Relaxed structures from a DFT study of these cases:
- a 2-atom Ag cluster on TiN(111), with a full layer of NH in the places of the next N
- a single Ag adatom on TiN(111), with a full layer of NH in the places of the next N
- a 3-atom Ag cluster on TiN(111), with a full layer of NH in the places of the next N
- a 4-atom Ag cluster on TiN(111), with a full layer of NH in the places of the next N
- a 5-atom Ag cluster on TiN(111), with a full layer of NH in the places of the next N
- a 6-atom Ag cluster on TiN(111), with a full layer of NH in the places of the next N

They can include metastable forms and reference structures, such as a clean host or a free molecule. Learned potentials proposed many of the starting structures, and made any amorphous part.

A slab (Ag3H12N48O12Ti48), relaxed in r2SCAN+rVV10 with the first 48 atoms held:
123
Lattice="10.3475 0 0 -5.1737 8.9612 0 0 0 28.9" pbc="T T F"
O 1.725 0 2
O 6.898 0 2
O -0.862 1.494 2
O 4.311 1.494 2
O 1.725 2.987 2
O 6.898 2.987 2
O -0.862 4.481 2
O 4.311 4.481 2
O -3.449 5.974 2
O 1.725 5.974 2
O -0.862 7.468 2
O 4.311 7.468 2
Ti 3.449 0 2.95
Ti 8.623 0 2.95
Ti 0.862 1.494 2.95
Ti 6.036 1.494 2.95
Ti -1.725 2.987 2.95
Ti 3.449 2.987 2.95
Ti 0.862 4.481 2.95
Ti 6.036 4.481 2.95
Ti -1.725 5.974 2.95
Ti 3.449 5.974 2.95
Ti -4.312 7.468 2.95
Ti 0.862 7.468 2.95
N 0 0 4.17
N 5.174 0 4.17
N 2.587 1.494 4.17
N 7.761 1.494 4.17
N 0 2.987 4.17
N 5.174 2.987 4.17
N -2.587 4.481 4.17
N 2.587 4.481 4.17
N 0 5.974 4.17
N 5.174 5.974 4.17
N -2.587 7.468 4.17
N 2.587 7.468 4.17
Ti 1.725 0 5.389
Ti 6.898 0 5.389
Ti -0.862 1.494 5.389
Ti 4.311 1.494 5.389
Ti 1.725 2.987 5.389
Ti 6.898 2.987 5.389
Ti -0.862 4.481 5.389
Ti 4.311 4.481 5.389
Ti -3.449 5.974 5.389
Ti 1.725 5.974 5.389
Ti -0.862 7.468 5.389
Ti 4.311 7.468 5.389
N 8.623 0.001 6.602
N 0.859 1.492 6.604
N 6.033 1.495 6.604
N 3.449 2.986 6.602
N 8.619 2.991 6.609
N 0.861 4.482 6.604
N 6.04 4.483 6.612
N -1.724 5.974 6.614
N 3.456 5.974 6.605
N -4.308 7.465 6.612
N 0.861 7.466 6.604
N -1.728 8.958 6.609
Ti 10.342 0.004 7.824
Ti 2.578 1.499 7.818
Ti 7.753 1.489 7.818
Ti -0.001 2.99 7.822
Ti 5.169 2.984 7.824
Ti 2.592 4.481 7.814
Ti 0.008 5.974 7.836
Ti 5.18 5.974 7.843
Ti 2.592 7.468 7.814
Ti -0.001 8.959 7.822
Ti -2.588 4.49 7.857
Ti -2.588 7.458 7.857
N 6.898 0.004 9.039
N 4.312 1.498 9.04
N 9.486 1.489 9.04
N 1.724 2.983 9.039
N 6.89 2.989 9.046
N 4.313 4.479 9.044
N 1.727 5.974 9.034
N 4.313 7.47 9.044
N -3.458 8.959 9.046
N -0.863 4.488 9.056
N -3.434 5.974 9.095
N -0.863 7.46 9.056
Ti 3.469 0.022 10.243
Ti -1.705 2.966 10.243
Ti 0.854 4.446 10.241
Ti 3.402 5.975 10.223
Ti 0.854 7.503 10.241
Ti 0.868 1.474 10.286
Ti 6.042 1.514 10.286
Ti 3.445 2.998 10.265
Ti 6.026 4.482 10.297
Ti -1.705 5.974 10.345
Ti 6.026 7.467 10.296
Ti 3.445 8.951 10.265
N 5.175 0.014 11.342
N 2.589 1.494 11.346
N 7.763 1.494 11.346
N 0.001 2.974 11.342
N 2.577 4.487 11.348
N 2.577 7.462 11.348
N 10.342 -0.001 11.363
N 5.168 2.988 11.363
N 7.765 4.444 11.362
N 0.05 5.975 11.446
N 5.154 5.975 11.43
N -2.583 7.505 11.362
H 0.818 5.967 12.121
H 4.438 5.976 12.167
H 7.809 4.077 12.312
H -2.541 7.871 12.312
H 10.308 0.012 12.378
H 2.61 1.516 12.36
H 7.783 1.47 12.36
H 0.007 2.995 12.358
H 5.135 2.974 12.378
H 2.58 4.416 12.362
H 2.578 7.531 12.363
H 0.007 8.953 12.358
Ag 6.473 5.972 13.242
Ag -1.183 5.978 13.301
Ag -2.573 5.976 15.522

A slab (Ag3H12N48O12Ti48), relaxed in r2SCAN+rVV10 with the first 48 atoms held:
123
Lattice="10.3475 0 0 -5.1737 8.9612 0 0 0 28.9" pbc="T T F"
O 1.725 0 2
O 6.898 0 2
O -0.862 1.494 2
O 4.311 1.494 2
O 1.725 2.987 2
O 6.898 2.987 2
O -0.862 4.481 2
O 4.311 4.481 2
O -3.449 5.974 2
O 1.725 5.974 2
O -0.862 7.468 2
O 4.311 7.468 2
Ti 3.449 0 2.95
Ti 8.623 0 2.95
Ti 0.862 1.494 2.95
Ti 6.036 1.494 2.95
Ti -1.725 2.987 2.95
Ti 3.449 2.987 2.95
Ti 0.862 4.481 2.95
Ti 6.036 4.481 2.95
Ti -1.725 5.974 2.95
Ti 3.449 5.974 2.95
Ti -4.312 7.468 2.95
Ti 0.862 7.468 2.95
N 0 0 4.17
N 5.174 0 4.17
N 2.587 1.494 4.17
N 7.761 1.494 4.17
N 0 2.987 4.17
N 5.174 2.987 4.17
N -2.587 4.481 4.17
N 2.587 4.481 4.17
N 0 5.974 4.17
N 5.174 5.974 4.17
N -2.587 7.468 4.17
N 2.587 7.468 4.17
Ti 1.725 0 5.389
Ti 6.898 0 5.389
Ti -0.862 1.494 5.389
Ti 4.311 1.494 5.389
Ti 1.725 2.987 5.389
Ti 6.898 2.987 5.389
Ti -0.862 4.481 5.389
Ti 4.311 4.481 5.389
Ti -3.449 5.974 5.389
Ti 1.725 5.974 5.389
Ti -0.862 7.468 5.389
Ti 4.311 7.468 5.389
N 3.453 0.003 6.613
N 8.622 0.002 6.604
N 0.869 1.494 6.605
N 6.037 1.494 6.614
N 3.453 2.985 6.613
N 8.622 2.986 6.604
N 0.862 4.482 6.603
N 6.032 4.477 6.609
N -1.728 5.976 6.604
N 3.446 5.973 6.604
N -4.311 7.467 6.603
N 0.859 7.471 6.609
Ti 0.005 0 7.814
Ti 2.595 1.494 7.843
Ti 7.769 1.493 7.836
Ti 0.005 2.988 7.814
Ti 2.581 4.485 7.824
Ti 7.759 4.478 7.822
Ti -0.008 5.969 7.818
Ti 5.166 5.979 7.819
Ti -2.592 7.465 7.825
Ti 2.586 7.471 7.822
Ti 5.173 0.01 7.856
Ti 5.173 2.977 7.856
N -0.86 1.494 9.035
N 1.726 2.99 9.044
N -0.863 4.485 9.039
N 4.303 4.479 9.046
N -3.449 5.979 9.04
N 1.725 5.97 9.04
N -0.871 7.471 9.047
N 4.31 7.464 9.04
N -3.447 8.959 9.045
N 6.898 0.008 9.056
N 4.326 1.493 9.095
N 6.898 2.979 9.056
Ti 0.815 1.492 10.222
Ti -1.733 3.02 10.242
Ti 6.055 4.503 10.244
Ti 0.881 7.446 10.241
Ti 3.441 8.927 10.243
Ti 3.438 0.002 10.301
Ti 6.052 1.494 10.343
Ti 3.44 2.987 10.294
Ti 0.858 4.469 10.267
Ti -1.719 5.993 10.285
Ti 3.455 5.955 10.287
Ti -4.315 7.478 10.265
N 10.338 0.007 11.348
N -0.008 2.981 11.349
N -2.585 4.495 11.342
N 0.003 5.974 11.345
N 5.177 5.974 11.346
N 2.587 7.455 11.343
N 2.567 1.497 11.43
N 7.812 1.494 11.445
N 5.178 3.025 11.361
N 2.581 4.48 11.363
N -2.593 7.468 11.364
N 0.003 8.924 11.363
H 8.573 1.494 12.13
H 1.851 1.527 12.165
H 5.203 3.378 12.317
H 0.059 8.544 12.307
H -0.014 3.051 12.363
H 2.545 4.489 12.378
H 7.762 4.472 12.357
H 0.017 5.95 12.36
H 5.197 5.996 12.361
H -2.627 7.45 12.378
H 2.593 7.468 12.358
H 5.17 8.9 12.362
Ag 3.882 1.457 13.243
Ag 6.571 1.484 13.296
Ag 5.187 1.458 15.521

A slab (Ag3H12N48O12Ti48), relaxed in RPBE with the first 48 atoms held:
123
Lattice="10.3475 0 0 -5.1737 8.9612 0 0 0 28.9" pbc="T T F"
O 1.725 0 2
O 6.898 0 2
O -0.862 1.494 2
O 4.311 1.494 2
O 1.725 2.987 2
O 6.898 2.987 2
O -0.862 4.481 2
O 4.311 4.481 2
O -3.449 5.974 2
O 1.725 5.974 2
O -0.862 7.468 2
O 4.311 7.468 2
Ti 3.449 0 2.95
Ti 8.623 0 2.95
Ti 0.862 1.494 2.95
Ti 6.036 1.494 2.95
Ti -1.725 2.987 2.95
Ti 3.449 2.987 2.95
Ti 0.862 4.481 2.95
Ti 6.036 4.481 2.95
Ti -1.725 5.974 2.95
Ti 3.449 5.974 2.95
Ti -4.312 7.468 2.95
Ti 0.862 7.468 2.95
N 0 0 4.17
N 5.174 0 4.17
N 2.587 1.494 4.17
N 7.761 1.494 4.17
N 0 2.987 4.17
N 5.174 2.987 4.17
N -2.587 4.481 4.17
N 2.587 4.481 4.17
N 0 5.974 4.17
N 5.174 5.974 4.17
N -2.587 7.468 4.17
N 2.587 7.468 4.17
Ti 1.725 0 5.389
Ti 6.898 0 5.389
Ti -0.862 1.494 5.389
Ti 4.311 1.494 5.389
Ti 1.725 2.987 5.389
Ti 6.898 2.987 5.389
Ti -0.862 4.481 5.389
Ti 4.311 4.481 5.389
Ti -3.449 5.974 5.389
Ti 1.725 5.974 5.389
Ti -0.862 7.468 5.389
Ti 4.311 7.468 5.389
N 3.449 0 6.636
N 8.622 0 6.641
N 0.862 1.493 6.638
N 6.036 1.494 6.639
N -1.725 2.987 6.64
N 3.45 2.988 6.638
N 0.863 4.48 6.638
N 6.036 4.481 6.641
N -1.725 5.974 6.638
N 3.45 5.975 6.64
N -4.312 7.468 6.639
N 0.863 7.468 6.638
Ti -0.002 0.002 7.878
Ti 5.174 0 7.874
Ti 2.588 1.491 7.869
Ti 7.758 1.496 7.883
Ti -0.001 2.987 7.877
Ti 5.173 2.989 7.878
Ti -2.587 4.482 7.88
Ti 2.587 4.481 7.877
Ti 0.002 5.97 7.872
Ti 5.173 5.977 7.883
Ti -2.587 7.468 7.875
Ti 2.585 7.468 7.88
N 6.9 0.001 9.122
N -0.863 1.494 9.121
N 4.313 1.494 9.117
N 1.723 2.99 9.112
N 6.899 2.985 9.126
N -0.862 4.48 9.12
N 4.312 4.481 9.12
N 1.725 5.974 9.12
N 6.897 5.974 9.122
N -0.864 7.47 9.111
N 4.313 7.465 9.126
N -3.45 8.96 9.117
Ti 3.443 0.01 10.376
Ti 0.867 1.498 10.366
Ti 6.035 1.485 10.392
Ti -1.716 2.985 10.39
Ti 3.443 2.985 10.364
Ti 0.857 4.491 10.384
Ti 6.039 4.47 10.384
Ti -1.726 5.98 10.369
Ti 3.446 5.966 10.391
Ti -4.303 7.464 10.392
Ti 0.858 7.472 10.368
Ti 3.457 8.954 10.384
N 0.003 0 11.466
N 2.583 1.501 11.454
N 7.764 1.49 11.471
N 0.005 2.989 11.468
N 5.172 2.985 11.465
N -2.586 4.481 11.465
N 2.583 4.477 11.467
N -0.005 5.983 11.46
N 5.175 5.97 11.471
N -2.583 7.469 11.466
N 2.586 7.467 11.465
N -0.003 8.959 11.465
H 0.047 0.036 12.486
H 2.568 1.537 12.488
H 7.758 1.486 12.492
H 0.084 2.97 12.491
H 5.115 2.964 12.485
H 2.563 4.394 12.491
H -2.563 4.513 12.486
H -0.04 6.047 12.487
H 5.179 5.971 12.492
H -2.499 7.498 12.49
H 2.545 7.463 12.485
H -0.069 8.9 12.49
Ag 3.221 0.493 15.011
Ag 1.894 2.851 14.986
Ag -0.614 7.105 15.022

A slab (Ag3H12N48O12Ti48), relaxed in PBEsol with the first 48 atoms held:
123
Lattice="10.3475 0 0 -5.1737 8.9612 0 0 0 28.9" pbc="T T F"
O 1.725 0 2
O 6.898 0 2
O -0.862 1.494 2
O 4.311 1.494 2
O 1.725 2.987 2
O 6.898 2.987 2
O -0.862 4.481 2
O 4.311 4.481 2
O -3.449 5.974 2
O 1.725 5.974 2
O -0.862 7.468 2
O 4.311 7.468 2
Ti 3.449 0 2.95
Ti 8.623 0 2.95
Ti 0.862 1.494 2.95
Ti 6.036 1.494 2.95
Ti -1.725 2.987 2.95
Ti 3.449 2.987 2.95
Ti 0.862 4.481 2.95
Ti 6.036 4.481 2.95
Ti -1.725 5.974 2.95
Ti 3.449 5.974 2.95
Ti -4.312 7.468 2.95
Ti 0.862 7.468 2.95
N 0 0 4.17
N 5.174 0 4.17
N 2.587 1.494 4.17
N 7.761 1.494 4.17
N 0 2.987 4.17
N 5.174 2.987 4.17
N -2.587 4.481 4.17
N 2.587 4.481 4.17
N 0 5.974 4.17
N 5.174 5.974 4.17
N -2.587 7.468 4.17
N 2.587 7.468 4.17
Ti 1.725 0 5.389
Ti 6.898 0 5.389
Ti -0.862 1.494 5.389
Ti 4.311 1.494 5.389
Ti 1.725 2.987 5.389
Ti 6.898 2.987 5.389
Ti -0.862 4.481 5.389
Ti 4.311 4.481 5.389
Ti -3.449 5.974 5.389
Ti 1.725 5.974 5.389
Ti -0.862 7.468 5.389
Ti 4.311 7.468 5.389
N 8.621 0 6.593
N 0.861 1.493 6.59
N 6.037 1.495 6.591
N 3.451 2.988 6.59
N 8.621 2.987 6.592
N 0.863 4.479 6.589
N 6.037 4.482 6.593
N -1.724 5.973 6.591
N 3.45 5.976 6.592
N 0.863 7.467 6.591
N 6.035 7.468 6.591
N -1.724 8.96 6.588
Ti 5.175 0 7.792
Ti 10.344 0 7.797
Ti 2.588 1.491 7.784
Ti 7.759 1.496 7.803
Ti -0.002 2.988 7.795
Ti 5.176 2.99 7.796
Ti -2.587 4.481 7.8
Ti 2.587 4.483 7.794
Ti 0.003 5.969 7.791
Ti 5.173 5.977 7.803
Ti -2.588 7.466 7.792
Ti 2.587 7.468 7.8
N 6.9 0.002 9.014
N 4.315 1.494 9.003
N 9.483 1.493 9.012
N 1.722 2.992 8.998
N 6.9 2.983 9.021
N -0.862 4.479 9.012
N 4.313 4.482 9.011
N 1.726 5.974 9.012
N 6.896 5.973 9.015
N -0.864 7.47 8.999
N 4.314 7.464 9.021
N -3.451 8.958 9.004
Ti 3.443 0.011 10.233
Ti 0.868 1.498 10.219
Ti 3.443 2.985 10.216
Ti 0.858 4.49 10.245
Ti 6.039 4.469 10.246
Ti -1.726 5.982 10.229
Ti 0.856 7.474 10.227
Ti 3.457 8.953 10.246
Ti 6.034 1.484 10.255
Ti -1.713 2.985 10.253
Ti 3.445 5.964 10.254
Ti -4.301 7.464 10.255
N 0.006 0.003 11.299
N 2.583 1.501 11.268
N 7.764 1.489 11.305
N 0.01 2.986 11.302
N 5.168 2.984 11.299
N -2.584 4.482 11.3
N 2.583 4.471 11.302
N -0.006 5.985 11.293
N 5.176 5.969 11.306
N -2.58 7.471 11.298
N 2.584 7.467 11.3
N -0.006 8.958 11.297
H 0.076 0.056 12.321
H 7.755 1.485 12.329
H 2.545 1.58 12.318
H 5.079 2.948 12.321
H 0.136 2.951 12.331
H 2.556 4.339 12.331
H -2.553 4.526 12.323
H 5.181 5.972 12.33
H -0.054 6.074 12.329
H -2.443 7.523 12.329
H 2.527 7.461 12.323
H -0.116 8.865 12.329
Ag 3.176 0.571 14.337
Ag 1.878 2.832 14.316
Ag -0.714 7.274 14.321

A slab (Ag3H12N48O12Ti48), relaxed in RPBE with the first 48 atoms held:
123
Lattice="10.3475 0 0 -5.1737 8.9612 0 0 0 28.9" pbc="T T F"
O 1.725 0 2
O 6.898 0 2
O -0.862 1.494 2
O 4.311 1.494 2
O 1.725 2.987 2
O 6.898 2.987 2
O -0.862 4.481 2
O 4.311 4.481 2
O -3.449 5.974 2
O 1.725 5.974 2
O -0.862 7.468 2
O 4.311 7.468 2
Ti 3.449 0 2.95
Ti 8.623 0 2.95
Ti 0.862 1.494 2.95
Ti 6.036 1.494 2.95
Ti -1.725 2.987 2.95
Ti 3.449 2.987 2.95
Ti 0.862 4.481 2.95
Ti 6.036 4.481 2.95
Ti -1.725 5.974 2.95
Ti 3.449 5.974 2.95
Ti -4.312 7.468 2.95
Ti 0.862 7.468 2.95
N 0 0 4.17
N 5.174 0 4.17
N 2.587 1.494 4.17
N 7.761 1.494 4.17
N 0 2.987 4.17
N 5.174 2.987 4.17
N -2.587 4.481 4.17
N 2.587 4.481 4.17
N 0 5.974 4.17
N 5.174 5.974 4.17
N -2.587 7.468 4.17
N 2.587 7.468 4.17
Ti 1.725 0 5.389
Ti 6.898 0 5.389
Ti -0.862 1.494 5.389
Ti 4.311 1.494 5.389
Ti 1.725 2.987 5.389
Ti 6.898 2.987 5.389
Ti -0.862 4.481 5.389
Ti 4.311 4.481 5.389
Ti -3.449 5.974 5.389
Ti 1.725 5.974 5.389
Ti -0.862 7.468 5.389
Ti 4.311 7.468 5.389
N 3.454 0.004 6.646
N 8.622 0.002 6.638
N 0.868 1.494 6.638
N 6.038 1.494 6.648
N 3.453 2.984 6.646
N 8.622 2.986 6.638
N 0.862 4.481 6.636
N 6.032 4.478 6.642
N -1.728 5.977 6.637
N 3.446 5.972 6.637
N -4.312 7.468 6.636
N 0.859 7.471 6.642
Ti 0.005 0.002 7.874
Ti 5.174 0.009 7.912
Ti 2.589 1.494 7.897
Ti 7.769 1.494 7.896
Ti 0.005 2.986 7.875
Ti 5.174 2.978 7.912
Ti 2.582 4.481 7.882
Ti 7.76 4.479 7.877
Ti -0.008 5.969 7.874
Ti 5.166 5.979 7.874
Ti -2.591 7.467 7.883
Ti 2.586 7.469 7.876
N 1.727 0.001 9.122
N 6.897 0.008 9.133
N -0.86 1.494 9.112
N 1.727 2.987 9.121
N 6.897 2.979 9.133
N -0.864 4.484 9.113
N 4.304 4.477 9.119
N -3.449 5.98 9.112
N 1.725 5.969 9.112
N -0.871 7.472 9.12
N 4.309 7.465 9.113
N 4.328 1.494 9.171
Ti 0.812 1.493 10.321
Ti -1.733 3.022 10.338
Ti 6.055 4.504 10.337
Ti 0.88 7.445 10.335
Ti 3.441 8.925 10.338
Ti 3.435 0.006 10.4
Ti 3.436 2.983 10.395
Ti 0.856 4.469 10.356
Ti -1.719 5.994 10.376
Ti 3.454 5.954 10.375
Ti -4.318 7.479 10.355
Ti 6.06 1.494 10.465
N 10.336 0.006 11.472
N -0.01 2.981 11.473
N 5.179 3.026 11.471
N -2.584 4.5 11.46
N 2.58 4.481 11.48
N 0.003 5.973 11.463
N 5.176 5.975 11.464
N 2.589 7.449 11.459
N -2.594 7.467 11.48
N 0.006 8.922 11.472
N 2.601 1.495 11.591
N 7.787 1.494 11.592
H 1.824 1.515 12.27
H 8.56 1.484 12.269
H 0.011 8.624 12.45
H -0.013 3.057 12.492
H 5.173 3.319 12.451
H -2.584 4.478 12.48
H 2.542 4.498 12.499
H 0.021 5.955 12.483
H 5.193 5.994 12.484
H -2.634 7.449 12.5
H 2.59 7.469 12.48
H 5.167 8.892 12.491
Ag 3.768 1.475 13.602
Ag 6.577 1.496 13.579
Ag 5.199 1.487 15.902

A slab (Ag3H12N48O12Ti48), relaxed in PBEsol with the first 48 atoms held:
123
Lattice="10.3475 0 0 -5.1737 8.9612 0 0 0 28.9" pbc="T T F"
O 1.725 0 2
O 6.898 0 2
O -0.862 1.494 2
O 4.311 1.494 2
O 1.725 2.987 2
O 6.898 2.987 2
O -0.862 4.481 2
O 4.311 4.481 2
O -3.449 5.974 2
O 1.725 5.974 2
O -0.862 7.468 2
O 4.311 7.468 2
Ti 3.449 0 2.95
Ti 8.623 0 2.95
Ti 0.862 1.494 2.95
Ti 6.036 1.494 2.95
Ti -1.725 2.987 2.95
Ti 3.449 2.987 2.95
Ti 0.862 4.481 2.95
Ti 6.036 4.481 2.95
Ti -1.725 5.974 2.95
Ti 3.449 5.974 2.95
Ti -4.312 7.468 2.95
Ti 0.862 7.468 2.95
N 0 0 4.17
N 5.174 0 4.17
N 2.587 1.494 4.17
N 7.761 1.494 4.17
N 0 2.987 4.17
N 5.174 2.987 4.17
N -2.587 4.481 4.17
N 2.587 4.481 4.17
N 0 5.974 4.17
N 5.174 5.974 4.17
N -2.587 7.468 4.17
N 2.587 7.468 4.17
Ti 1.725 0 5.389
Ti 6.898 0 5.389
Ti -0.862 1.494 5.389
Ti 4.311 1.494 5.389
Ti 1.725 2.987 5.389
Ti 6.898 2.987 5.389
Ti -0.862 4.481 5.389
Ti 4.311 4.481 5.389
Ti -3.449 5.974 5.389
Ti 1.725 5.974 5.389
Ti -0.862 7.468 5.389
Ti 4.311 7.468 5.389
N 3.453 0.003 6.6
N 8.621 0.002 6.591
N 0.869 1.494 6.592
N 6.037 1.494 6.601
N 3.453 2.984 6.599
N 8.621 2.986 6.591
N 0.862 4.481 6.589
N 6.032 4.477 6.595
N -1.727 5.976 6.591
N 3.447 5.972 6.591
N -4.311 7.467 6.589
N 0.858 7.471 6.595
Ti 0.004 -0.001 7.794
Ti 5.173 0.01 7.833
Ti 2.594 1.493 7.822
Ti 7.768 1.493 7.815
Ti 0.004 2.988 7.794
Ti 5.174 2.978 7.833
Ti 2.582 4.483 7.803
Ti 7.759 4.48 7.8
Ti -0.008 5.969 7.797
Ti 5.166 5.979 7.798
Ti -2.591 7.466 7.804
Ti 2.586 7.469 7.799
N 6.898 0.008 9.023
N -0.862 1.494 9.004
N 1.726 2.988 9.012
N 6.898 2.979 9.023
N -0.864 4.485 9.006
N 4.304 4.478 9.013
N -3.448 5.98 9.007
N 1.725 5.968 9.006
N -0.872 7.472 9.014
N 4.31 7.464 9.006
N -3.447 8.96 9.014
N 4.328 1.493 9.065
Ti 0.812 1.492 10.179
Ti -1.732 3.025 10.195
Ti 3.439 2.989 10.25
Ti 0.859 4.47 10.218
Ti 6.055 4.505 10.197
Ti -1.719 5.993 10.238
Ti 3.454 5.955 10.237
Ti 0.881 7.443 10.194
Ti -4.316 7.477 10.218
Ti 3.441 8.922 10.195
Ti 3.436 0.001 10.259
Ti 6.057 1.494 10.303
N 10.335 0.007 11.306
N -0.011 2.979 11.307
N 5.179 3.029 11.316
N -2.585 4.496 11.297
N 2.58 4.48 11.318
N 0.003 5.974 11.301
N 5.176 5.975 11.301
N -2.594 7.468 11.319
N 2.587 7.452 11.297
N 0.005 8.92 11.319
N 2.562 1.498 11.395
N 7.814 1.494 11.412
H 1.807 1.535 12.108
H 8.625 1.491 12.054
H -0.014 3.066 12.328
H 5.209 3.379 12.284
H 2.555 4.484 12.341
H 7.761 4.462 12.321
H 0.027 5.95 12.324
H 5.196 5.997 12.324
H -2.624 7.458 12.343
H 2.588 7.483 12.321
H 0.066 8.544 12.275
H 5.169 8.887 12.327
Ag 3.883 1.454 13.147
Ag 6.562 1.493 13.199
Ag 5.185 1.491 15.417

A slab (Ag4H12N48O12Ti48, net moment 0.3 μB), relaxed in r2SCAN+rVV10 with the first 48 atoms held:
124
Lattice="10.3475 0 0 -5.1737 8.9612 0 0 0 28.9" pbc="T T F"
O 1.725 0 2
O 6.898 0 2
O -0.862 1.494 2
O 4.311 1.494 2
O 1.725 2.987 2
O 6.898 2.987 2
O -0.862 4.481 2
O 4.311 4.481 2
O -3.449 5.974 2
O 1.725 5.974 2
O -0.862 7.468 2
O 4.311 7.468 2
Ti 3.449 0 2.95
Ti 8.623 0 2.95
Ti 0.862 1.494 2.95
Ti 6.036 1.494 2.95
Ti -1.725 2.987 2.95
Ti 3.449 2.987 2.95
Ti 0.862 4.481 2.95
Ti 6.036 4.481 2.95
Ti -1.725 5.974 2.95
Ti 3.449 5.974 2.95
Ti -4.312 7.468 2.95
Ti 0.862 7.468 2.95
N 0 0 4.17
N 5.174 0 4.17
N 2.587 1.494 4.17
N 7.761 1.494 4.17
N 0 2.987 4.17
N 5.174 2.987 4.17
N -2.587 4.481 4.17
N 2.587 4.481 4.17
N 0 5.974 4.17
N 5.174 5.974 4.17
N -2.587 7.468 4.17
N 2.587 7.468 4.17
Ti 1.725 0 5.389
Ti 6.898 0 5.389
Ti -0.862 1.494 5.389
Ti 4.311 1.494 5.389
Ti 1.725 2.987 5.389
Ti 6.898 2.987 5.389
Ti -0.862 4.481 5.389
Ti 4.311 4.481 5.389
Ti -3.449 5.974 5.389
Ti 1.725 5.974 5.389
Ti -0.862 7.468 5.389
Ti 4.311 7.468 5.389
N 3.449 0 6.603
N 8.621 0.001 6.606
N 0.862 1.493 6.604
N 6.036 1.494 6.605
N -1.726 2.987 6.606
N 3.45 2.988 6.604
N 0.862 4.48 6.605
N 6.037 4.483 6.606
N -1.724 5.974 6.605
N 3.45 5.976 6.606
N -4.312 7.469 6.605
N 0.862 7.467 6.606
Ti 5.174 0 7.819
Ti 10.343 0 7.82
Ti 2.587 1.494 7.815
Ti 7.759 1.495 7.824
Ti -0.002 2.988 7.819
Ti 5.176 2.991 7.819
Ti 2.587 4.483 7.818
Ti 7.76 4.48 7.822
Ti 0.002 5.972 7.82
Ti 5.174 5.977 7.824
Ti -2.587 7.468 7.819
Ti 2.588 7.468 7.822
N 6.9 0.001 9.045
N 4.315 1.494 9.039
N 9.482 1.495 9.044
N 1.722 2.992 9.037
N 6.9 2.987 9.049
N -0.863 4.481 9.046
N 4.312 4.484 9.044
N 1.725 5.975 9.046
N 6.897 5.973 9.045
N -0.861 7.467 9.039
N 4.31 7.466 9.049
N -3.451 8.959 9.04
Ti 3.448 0.002 10.278
Ti 0.862 1.494 10.266
Ti 6.034 1.494 10.287
Ti -1.721 2.987 10.289
Ti 3.45 2.988 10.264
Ti 0.864 4.48 10.289
Ti 6.037 4.478 10.287
Ti -1.726 5.978 10.279
Ti 3.447 5.973 10.29
Ti -4.31 7.47 10.287
Ti 0.859 7.472 10.28
Ti 3.451 8.96 10.287
N 0.005 0.001 11.349
N 5.172 0.001 11.337
N 2.587 1.495 11.312
N 7.762 1.492 11.35
N 0.006 2.984 11.346
N 5.171 2.984 11.348
N -2.585 4.483 11.349
N 2.587 4.475 11.346
N -0.002 5.978 11.345
N 5.175 5.973 11.35
N -2.587 7.469 11.336
N 2.585 7.468 11.349
H 2.555 1.576 12.334
H 0.01 0.049 12.372
H 7.749 1.489 12.366
H 0.051 2.948 12.365
H 5.121 2.992 12.37
H 2.596 4.416 12.365
H -2.574 4.505 12.365
H -0.011 5.993 12.366
H 5.182 5.979 12.366
H -2.531 7.475 12.364
H 2.558 7.47 12.365
H -0.04 8.927 12.365
Ag 1.879 0.063 14.271
Ag 4.18 1.381 14.357
Ag 1.86 2.766 14.425
Ag -0.974 7.644 14.408
